Relaxed surfaces of AlHfNaIr4Si2 (P4/mmm)

Miller indices refer to the conventional cell with roughly a = 4.2 Å, c = 8.2 Å. A slab's termination, or an adsorbate's site, needn't be the most stable one. Unless it was free, the lattice is the bulk crystal's, which may come from another functional.

A (001) slab (2 Al, 2 Hf, 8 Ir, 2 Na and 4 Si atoms), relaxed in RPBE:
18
Lattice="5.9205 0 0 0 5.9205 0 0 0 23.5329" pbc="T T F"
Na 2.96 0 7.637
Si 0 0 8.736
Si 2.96 2.96 8.736
Ir 1.454 1.506 9.935
Ir 4.467 1.506 9.935
Ir 1.454 4.414 9.935
Ir 4.467 4.414 9.935
Hf 2.96 0 11.696
Al 0 0 11.766
Hf 0 2.96 11.837
Al 2.96 2.96 11.766
Ir 1.506 1.454 13.598
Ir 4.414 1.454 13.598
Ir 1.506 4.467 13.598
Ir 4.414 4.467 13.598
Si 0 0 14.797
Si 2.96 2.96 14.797
Na 0 2.96 15.896

A (001) slab with CO added as an adsorbate (2 Al, 1 C, 2 Hf, 8 Ir, 2 Na, 1 O and 4 Si atoms), relaxed in RPBE with the first 11 atoms held:
20
Lattice="5.9205 0 0 0 5.9205 0 0 0 23.5329" pbc="T T F"
Na 2.96 0 6.387
Si 0 0 7.486
Si 2.96 2.96 7.486
Ir 1.454 1.506 8.685
Ir 4.467 1.506 8.685
Ir 1.454 4.414 8.685
Ir 4.467 4.414 8.685
Hf 2.96 0 10.446
Al 0 0 10.516
Al 2.96 2.96 10.516
Hf 0 2.96 10.587
Ir 1.504 1.459 12.346
Ir 4.416 1.46 12.345
Ir 1.504 4.461 12.346
Ir 4.416 4.46 12.345
Si 5.919 0 13.477
Si 2.959 2.96 13.582
Na 5.913 2.96 14.675
C 5.91 0 15.311
O 5.911 0 16.493

A (001) slab with CO added as an adsorbate (2 Al, 1 C, 2 Hf, 8 Ir, 2 Na, 1 O and 4 Si atoms), relaxed in RPBE with the first 11 atoms held:
20
Lattice="5.9205 0 0 0 5.9205 0 0 0 23.5329" pbc="T T F"
Na 2.96 0 6.387
Si 0 0 7.486
Si 2.96 2.96 7.486
Ir 1.454 1.506 8.685
Ir 4.467 1.506 8.685
Ir 1.454 4.414 8.685
Ir 4.467 4.414 8.685
Hf 2.96 0 10.446
Al 0 0 10.516
Al 2.96 2.96 10.516
Hf 0 2.96 10.587
Ir 4.417 1.455 12.349
Ir 1.505 4.464 12.349
Ir 4.416 4.464 12.342
Ir 1.505 1.455 12.351
Si 2.964 2.962 13.543
Si 5.918 5.917 13.543
Na 0.009 2.951 14.716
C 4.633 4.248 16.657
O 3.983 4.898 17.335

A (001) slab with CO added as an adsorbate (2 Al, 1 C, 2 Hf, 8 Ir, 2 Na, 1 O and 4 Si atoms), relaxed in RPBE with the first 11 atoms held:
20
Lattice="5.9205 0 0 0 5.9205 0 0 0 23.5329" pbc="T T F"
Na 2.96 0 6.387
Si 0 0 7.486
Si 2.96 2.96 7.486
Ir 1.454 1.506 8.685
Ir 4.467 1.506 8.685
Ir 1.454 4.414 8.685
Ir 4.467 4.414 8.685
Hf 2.96 0 10.446
Al 0 0 10.516
Al 2.96 2.96 10.516
Hf 0 2.96 10.587
Ir 4.424 1.471 12.349
Ir 1.488 4.45 12.348
Ir 4.403 4.447 12.29
Ir 1.527 1.47 12.501
Si 5.816 5.853 13.506
Si 3.023 3.041 13.606
C 1.138 0.946 14.502
Na 5.797 3.179 14.881
O 1.444 1.314 15.62
